Relaxed surfaces of Fe3Al2Ga (P63/mmc)

Miller indices refer to the conventional cell with roughly a = 4.9 Å, c = 7.7 Å. A slab's termination, or an adsorbate's site, needn't be the most stable one. Unless it was free, the lattice is the bulk crystal's, which may come from another functional.

A (10-12) slab (16 Al, 24 Fe and 8 Ga atoms), relaxed in r2SCAN:
48
Lattice="4.9202 0 0 0 11.4218 0 0 0 25.3018" pbc="T T F"
Al 0 11.343 7.463
Fe 1.217 9.008 7.617
Fe 3.703 9.008 7.617
Fe 0 2.7 7.949
Ga 2.46 11.087 7.905
Ga 0 5.069 7.982
Al 2.46 6.679 8.095
Fe 0 7.359 8.793
Al 2.46 3.609 9.086
Fe 1.2 1.203 9.323
Fe 3.72 1.203 9.323
Al 0 10.053 9.861
Al 2.46 8.404 10.042
Fe 1.252 5.7 10.211
Fe 3.668 5.7 10.211
Al 0 3.285 10.68
Fe 2.46 10.909 10.68
Ga 0 7.517 11.212
Ga 2.46 1.842 11.269
Fe 2.46 4.266 11.701
Al 0 0.537 11.808
Fe 1.27 9.398 12.139
Fe 3.65 9.398 12.139
Al 2.46 6.885 12.564
Al 0 5.129 12.739
Fe 1.19 2.617 13.164
Fe 3.73 2.617 13.164
Al 2.46 0.056 13.495
Fe 0 7.749 13.602
Ga 0 10.172 14.034
Ga 2.46 4.497 14.091
Fe 0 1.105 14.622
Al 2.46 8.73 14.623
Fe 1.208 6.315 15.092
Fe 3.712 6.315 15.092
Al 0 3.61 15.261
Al 2.46 1.962 15.442
Fe 1.26 10.812 15.979
Fe 3.66 10.812 15.979
Al 0 8.406 16.217
Fe 2.46 4.656 16.51
Al 0 5.335 17.208
Ga 2.46 6.945 17.321
Ga 0 0.928 17.396
Fe 2.46 9.315 17.353
Fe 1.243 3.007 17.687
Fe 3.677 3.007 17.687
Al 2.46 0.672 17.84

A (0001) slab (8 Al, 12 Fe and 4 Ga atoms, net moment 0.2 μB), relaxed in r2SCAN with the first 10 atoms held:
24
Lattice="4.9202 0 0 -2.4601 4.261 0 0 0 28.8406" pbc="T T F"
Al 0 2.841 11.381
Fe 1.269 0.732 12.774
Fe 3.652 0.732 12.774
Fe 2.46 2.796 12.774
Al 0 2.841 14.166
Ga 0 0 14.675
Al 2.46 1.42 15.184
Fe 0 1.465 16.576
Fe -1.191 3.529 16.576
Fe 1.191 3.529 16.576
Ga 0 0 6.921
Al 2.46 1.42 7.932
Fe 0 1.458 8.905
Fe -1.197 3.532 8.905
Fe 1.197 3.532 8.905
Al 2.46 1.42 10.537
Ga 0 0 10.833
Al 2.46 1.42 17.929
Ga 0 0 18.526
Al 0 2.841 18.811
Fe 1.272 0.734 20.477
Fe 3.648 0.734 20.477
Fe 2.46 2.792 20.477
Al 0 2.841 21.422

A (10-11) slab (24 Al, 36 Fe and 12 Ga atoms), relaxed in r2SCAN with the first 26 atoms held:
72
Lattice="9.0576 0 0 -2.6727 9.4705 0 0 0 25.2918" pbc="T T F"
Ga 6.385 1.802 10.787
Ga 5.049 6.537 10.787
Fe 4.1 1.157 11.136
Fe 2.763 5.892 11.136
Al 1.429 0.403 11.158
Al 0.093 5.138 11.158
Al 4.621 3.86 11.778
Al 3.285 8.596 11.778
Fe 7.981 0.934 12.356
Fe 7.292 3.376 12.356
Fe 6.645 5.669 12.356
Fe 5.956 8.111 12.356
Ga 0.52 2.703 12.646
Ga -0.817 7.438 12.646
Fe 2.805 2.03 12.936
Fe 2.116 4.472 12.936
Fe 1.469 6.765 12.936
Fe 0.78 9.207 12.936
Al 5.476 1.545 13.514
Al 4.14 6.281 13.514
Al 0.947 0.267 14.134
Al -0.389 5.003 14.134
Fe 5.998 4.249 14.156
Fe 4.661 8.984 14.156
Ga 3.712 3.604 14.505
Ga 2.376 8.339 14.505
Ga 0 0.012 7.175
Fe 4.119 8.814 7.485
Fe 6.301 4.347 7.733
Al 2.669 3.359 7.882
Al 1.37 8.005 7.855
Al 7.335 1.925 8.218
Al 5.904 6.926 8.226
Ga 3.325 0.939 8.362
Fe 0.042 3.835 8.524
Fe -0.626 6.228 8.526
Ga 1.767 5.607 8.643
Fe 1.028 1.586 8.758
Fe -0.977 8.655 8.753
Fe 4.866 2.713 9.107
Fe 4.178 4.982 9.123
Fe 5.474 0.223 9.216
Fe 3.418 7.38 9.224
Al 5.472 9.207 9.897
Al 6.832 4.491 10.039
Fe -0.357 2.457 10.432
Fe -1.688 7.187 10.432
Al 2.271 3.216 10.539
Al 0.945 7.914 10.521
Al 7.816 2.227 14.77
Al 6.49 6.925 14.753
Fe 1.392 2.954 14.86
Fe 0.061 7.684 14.86
Al 1.928 5.65 15.253
Al 3.289 0.934 15.395
Fe 5.959 0.447 16.076
Fe 5.343 2.761 16.068
Fe 4.583 5.159 16.169
Fe 3.895 7.428 16.185
Fe 0.68 1.486 16.539
Fe -1.325 8.555 16.533
Ga 6.993 4.534 16.649
Fe 0.329 3.913 16.765
Fe -0.339 6.306 16.768
Ga 5.435 9.202 16.931
Al 2.857 3.215 17.066
Al 1.426 8.216 17.074
Al 7.391 2.136 17.436
Al 6.092 6.783 17.41
Fe 2.461 5.795 17.559
Fe 4.643 1.328 17.809
Ga 2.377 0.659 18.116

A (10-10) slab (12 Al, 18 Fe and 6 Ga atoms), relaxed in r2SCAN:
36
Lattice="4.9202 0 0 0 7.6048 0 0 0 26.923" pbc="T T F"
Ga 0 3.819 7.274
Fe 1.185 1.739 7.912
Fe 3.736 1.739 7.912
Fe 0 5.99 8.427
Al 2.46 4.268 8.539
Al 2.46 7.141 8.623
Fe 2.46 1.934 9.872
Al 0 0.51 9.983
Al 0 3.271 10.032
Fe 1.175 5.7 10.506
Fe 3.745 5.7 10.506
Ga 2.46 3.82 11.349
Ga 2.46 7.599 11.352
Fe 1.19 1.902 12.099
Fe 3.731 1.902 12.099
Al 0 4.312 12.756
Fe 2.46 5.706 12.777
Al 0 7.101 12.751
Fe 0 1.904 14.146
Al 2.46 0.51 14.167
Al 2.46 3.299 14.171
Fe 1.271 5.704 14.824
Fe 3.65 5.704 14.824
Ga 0 0.017 15.574
Ga 0 3.796 15.571
Fe 1.285 1.897 16.417
Fe 3.635 1.897 16.417
Al 2.46 4.312 16.94
Al 2.46 7.073 16.891
Fe 0 5.736 17.051
Al 0 3.339 18.3
Al 0 0.465 18.384
Fe 2.46 2.187 18.496
Fe 1.275 5.541 19.011
Fe 3.645 5.541 19.011
Ga 2.46 0.016 19.649

A (20-23) slab (28 Al, 42 Fe and 14 Ga atoms, net moment 0.5 μB), relaxed in r2SCAN with the first 33 atoms held:
84
Lattice="4.9202 0 0 2.4601 19.868 0 0 0 26.7553" pbc="T T F"
Fe 3.729 15.369 11.084
Fe 6.112 15.369 11.084
Al 2.46 8.208 11.53
Al 4.92 1.777 11.691
Ga 2.46 17.296 11.747
Al 2.46 12.947 11.802
Al 4.92 6.515 11.963
Fe 3.729 19.222 12.409
Fe 6.112 19.222 12.409
Fe 4.92 9.245 12.46
Ga 4.92 11.643 12.562
Fe 1.191 4.064 12.715
Fe 3.729 4.064 12.715
Fe 4.92 14.041 12.664
Al 4.92 16.771 13.161
Al 2.46 10.34 13.322
Al 2.46 1.642 13.433
Ga 2.46 5.991 13.378
Al 2.46 15.078 13.594
Fe 1.191 7.918 14.04
Fe 3.729 7.918 14.04
Fe 2.46 17.809 14.091
Ga 4.92 0.339 14.193
Fe 4.92 2.737 14.295
Fe 3.652 12.628 14.346
Fe 6.189 12.628 14.346
Al 4.92 5.467 14.792
Ga 4.92 14.554 15.009
Al 4.92 18.903 14.953
Al 4.92 10.205 15.064
Al 2.46 3.774 15.225
Fe 3.652 16.481 15.671
Fe 6.189 16.481 15.671
Al 4.92 0.608 7.451
Fe 4.92 3.331 7.489
Ga 4.92 5.693 7.731
Ga 2.46 0.436 7.93
Fe 3.677 18.199 7.986
Fe 6.163 18.199 7.986
Al 2.46 4.529 8.552
Al 4.92 15.955 8.806
Ga 2.46 14.345 9.013
Fe 1.199 2.137 9.137
Fe 3.721 2.137 9.137
Al 2.46 9.149 9.051
Fe 2.46 11.979 9.19
Fe 2.46 16.742 9.392
Fe 1.248 6.83 9.51
Fe 3.672 6.83 9.51
Ga 4.92 8.884 9.696
Al 2.46 19.541 10.026
Al 4.92 4.354 10.24
Al 4.92 13.079 10.177
Al 4.92 17.93 10.48
Fe 2.46 0.617 10.721
Fe 3.659 10.679 10.757
Fe 6.182 10.679 10.757
Ga 2.46 3.03 10.959
Fe 2.46 5.488 11.024
Fe 2.46 6.466 15.711
Ga 2.46 8.957 15.806
Fe 1.256 1.359 16.011
Fe 3.664 1.359 16.011
Fe 2.46 11.348 16.076
Al 2.46 13.913 16.281
Al 4.92 7.589 16.39
Al 2.46 18.798 16.581
Al 4.92 12.318 16.719
Ga 4.92 3.243 16.997
Fe 1.239 5.312 17.392
Fe 3.681 5.312 17.392
Fe 4.92 15.112 17.365
Fe 2.46 0.014 17.541
Al 2.46 2.903 17.73
Fe 3.742 9.777 17.69
Fe 6.098 9.777 17.69
Ga 4.92 17.516 17.736
Al 2.46 15.894 17.948
Al 2.46 7.492 18.106
Fe 4.92 7.901 18.792
Fe 3.697 13.645 18.756
Fe 6.143 13.645 18.756
Ga 2.46 11.524 18.861
Al 4.92 11.381 19.274

A (11-20) slab (20 Al, 30 Fe and 10 Ga atoms), relaxed in r2SCAN:
60
Lattice="7.6048 0 0 0 8.522 0 0 0 26.3633" pbc="T T F"
Fe 5.704 3.893 7.254
Fe 1.901 4.629 7.254
Ga 0 0 8.077
Ga 3.802 0 8.077
Fe 5.704 1.529 8.287
Fe 1.901 6.993 8.287
Al 0.456 2.817 8.424
Al 3.347 2.817 8.424
Al 4.258 5.706 8.424
Al 7.149 5.706 8.424
Fe 1.901 0.663 9.479
Fe 5.704 3.518 9.48
Fe 1.901 5.004 9.48
Fe 5.704 7.859 9.479
Al 4.31 1.411 10.736
Al 7.097 1.411 10.736
Fe 1.901 2.752 10.708
Fe 5.704 5.77 10.708
Al 0.508 7.111 10.736
Al 3.294 7.111 10.736
Ga 0 4.261 10.771
Ga 3.802 4.261 10.771
Fe 1.901 0.703 11.868
Fe 5.704 7.819 11.868
Fe 5.704 3.547 12.016
Fe 1.901 4.975 12.016
Ga 0 0 13.182
Ga 3.802 0 13.182
Fe 5.704 1.477 13.182
Al 0.508 2.823 13.182
Al 3.295 2.823 13.182
Al 4.31 5.699 13.182
Al 7.097 5.699 13.182
Fe 1.901 7.045 13.182
Fe 5.704 3.547 14.347
Fe 1.901 4.975 14.347
Fe 1.901 0.703 14.495
Fe 5.704 7.819 14.495
Al 4.31 1.411 15.627
Al 7.097 1.411 15.627
Ga 0 4.261 15.593
Ga 3.802 4.261 15.593
Al 0.508 7.111 15.627
Al 3.294 7.111 15.627
Fe 1.901 2.752 15.655
Fe 5.704 5.77 15.655
Fe 1.901 0.663 16.884
Fe 5.704 3.518 16.884
Fe 1.901 5.004 16.884
Fe 5.704 7.859 16.884
Al 0.456 2.817 17.939
Al 3.347 2.817 17.939
Al 4.258 5.706 17.939
Al 7.149 5.706 17.939
Fe 5.704 1.529 18.076
Fe 1.901 6.993 18.076
Ga 0 0 18.287
Ga 3.802 0 18.287
Fe 5.704 3.893 19.11
Fe 1.901 4.629 19.11

A (11-22) slab (20 Al, 30 Fe and 10 Ga atoms), relaxed in r2SCAN:
60
Lattice="8.522 0 0 0 9.0576 0 0 0 24.4674" pbc="T T F"
Fe 1.454 1.536 7.254
Ga 8.288 3.213 7.621
Ga 4.209 7.548 7.847
Fe 4.844 5.242 8.045
Fe 0.808 5.422 8.041
Fe 7.836 0.826 8.094
Fe 3.536 0.886 8.079
Al 5.671 2.635 8.102
Al 7.068 7.234 8.085
Al 2.857 3.492 8.503
Al 1.391 8.242 8.5
Fe 7.045 4.785 8.997
Fe 5.702 0.168 9.096
Al 2.87 5.928 9.932
Al 1.41 1.442 9.963
Fe 0.723 3.999 10.037
Fe 4.989 4.139 10.114
Fe 3.538 8.53 10.115
Ga 4.27 1.772 10.234
Ga 0.039 6.311 10.187
Fe 7.77 8.65 10.153
Al 7.115 2.286 10.47
Al 5.658 6.795 10.467
Fe 2.784 3.427 11.22
Fe 1.465 7.968 11.202
Al 7.08 4.638 11.933
Al 5.703 0.094 11.963
Ga -0.001 0.525 12.234
Fe 0.696 2.845 12.171
Ga 4.26 5.054 12.234
Fe 3.537 7.337 12.187
Fe 4.984 2.77 12.281
Fe 7.824 7.262 12.296
Al 2.818 0.956 12.505
Al 1.44 5.469 12.534
Fe 5.737 6.68 13.248
Fe 7.055 2.14 13.265
Al 2.862 3.313 14
Al 1.405 7.821 13.998
Ga 4.251 8.336 14.234
Fe 0.75 1.457 14.314
Ga 8.481 3.796 14.28
Fe 4.983 1.577 14.352
Fe 3.532 5.968 14.353
Fe 7.797 6.109 14.431
Al 5.65 4.179 14.535
Al 7.11 8.665 14.504
Fe 2.818 0.882 15.372
Fe 1.476 5.323 15.47
Al 7.13 1.865 15.968
Al 5.663 6.615 15.964
Fe 0.685 0.223 16.374
Fe 4.984 0.164 16.388
Al 1.453 2.874 16.382
Fe 7.713 4.685 16.426
Fe 3.676 4.864 16.422
Al 2.849 7.472 16.365
Ga 4.312 2.559 16.621
Ga 0.233 6.894 16.847
Fe 7.066 8.571 17.213
